Relaxed surfaces of Mg3Rh4B2 (P2/m)

Miller indices refer to the conventional cell with roughly a = 6.5 Å, b = 2.9 Å, c = 6.7 Å, beta = 111.3°. A slab's termination, or an adsorbate's site, needn't be the most stable one. Unless it was free, the lattice is the bulk crystal's, which may come from another functional.

A (100) slab (4 B, 6 Mg and 8 Rh atoms), relaxed in RPBE:
18
Lattice="2.9496 0 0 0 6.8009 0 0 0 25.4595" pbc="T T F"
Rh 1.475 0.052 7.484
Mg 0 2.379 7.84
B 0 5.463 7.786
Rh 1.475 4.415 8.827
Mg 0 6.722 9.818
Rh 1.475 2.11 10.359
Mg 0 4.216 11.323
B 0 1.551 11.821
Rh 1.475 6.683 12.244
Rh 1.475 2.545 13.215
B 0 0.876 13.639
Mg 0 5.012 14.137
Rh 1.475 0.317 15.101
Mg 0 2.506 15.642
Rh 1.475 4.813 16.633
Mg 0 0.048 17.619
B 0 3.765 17.673
Rh 1.475 2.375 17.976

A (100) slab with CO added as an adsorbate (8 B, 1 C, 12 Mg, 1 O and 16 Rh atoms), relaxed in RPBE with the first 24 atoms held:
38
Lattice="5.8993 0 0 0 6.8009 0 0 0 25.4595" pbc="T T F"
Rh 1.475 0.052 6.234
Rh 4.424 0.052 6.234
B 0 5.463 6.536
B 2.95 5.463 6.536
Mg 0 2.379 6.59
Mg 2.95 2.379 6.59
Rh 1.475 4.415 7.577
Rh 4.424 4.415 7.577
Mg 0 6.722 8.568
Mg 2.95 6.722 8.568
Rh 1.475 2.11 9.109
Rh 4.424 2.11 9.109
Mg 0 4.216 10.073
Mg 2.95 4.216 10.073
B 0 1.551 10.571
B 2.95 1.551 10.571
Rh 1.475 6.683 10.994
Rh 4.424 6.683 10.994
Rh 1.475 2.545 11.965
Rh 4.424 2.545 11.965
B 0 0.876 12.389
B 2.95 0.876 12.389
Mg 0 5.012 12.887
Mg 2.95 5.012 12.887
Rh 1.475 0.303 13.847
Rh 4.425 0.321 13.844
Mg 2.963 2.509 14.4
Mg 5.886 2.509 14.4
Rh 1.474 4.73 15.404
Rh 4.423 4.831 15.388
Mg 0.005 0.087 16.311
Mg 2.946 0.087 16.312
B 2.976 3.799 16.446
B 5.871 3.8 16.446
Rh 4.424 2.42 16.797
Rh 1.473 2.364 16.94
C 1.471 1.477 18.592
O 1.47 1.042 19.674

A (100) slab with CO added as an adsorbate (8 B, 1 C, 12 Mg, 1 O and 16 Rh atoms), relaxed in RPBE with the first 24 atoms held:
38
Lattice="5.8993 0 0 0 6.8009 0 0 0 25.4595" pbc="T T F"
Rh 1.475 0.052 6.234
Rh 4.424 0.052 6.234
B 0 5.463 6.536
B 2.95 5.463 6.536
Mg 0 2.379 6.59
Mg 2.95 2.379 6.59
Rh 1.475 4.415 7.577
Rh 4.424 4.415 7.577
Mg 0 6.722 8.568
Mg 2.95 6.722 8.568
Rh 1.475 2.11 9.109
Rh 4.424 2.11 9.109
Mg 0 4.216 10.073
Mg 2.95 4.216 10.073
B 0 1.551 10.571
B 2.95 1.551 10.571
Rh 1.475 6.683 10.994
Rh 4.424 6.683 10.994
Rh 1.475 2.545 11.965
Rh 4.424 2.545 11.965
B 0 0.876 12.389
B 2.95 0.876 12.389
Mg 0 5.012 12.887
Mg 2.95 5.012 12.887
Rh 1.472 0.309 13.842
Rh 4.427 0.309 13.842
Mg 0 2.506 14.417
Mg 2.948 2.499 14.414
Rh 1.506 4.798 15.398
Rh 4.391 4.796 15.398
Mg 5.899 0.064 16.274
Mg 2.949 0.128 16.379
B 0 3.881 16.404
B 2.949 3.75 16.475
Rh 1.378 2.424 16.906
Rh 4.52 2.423 16.905
C 5.889 1.632 18.272
O 5.896 1.375 19.426
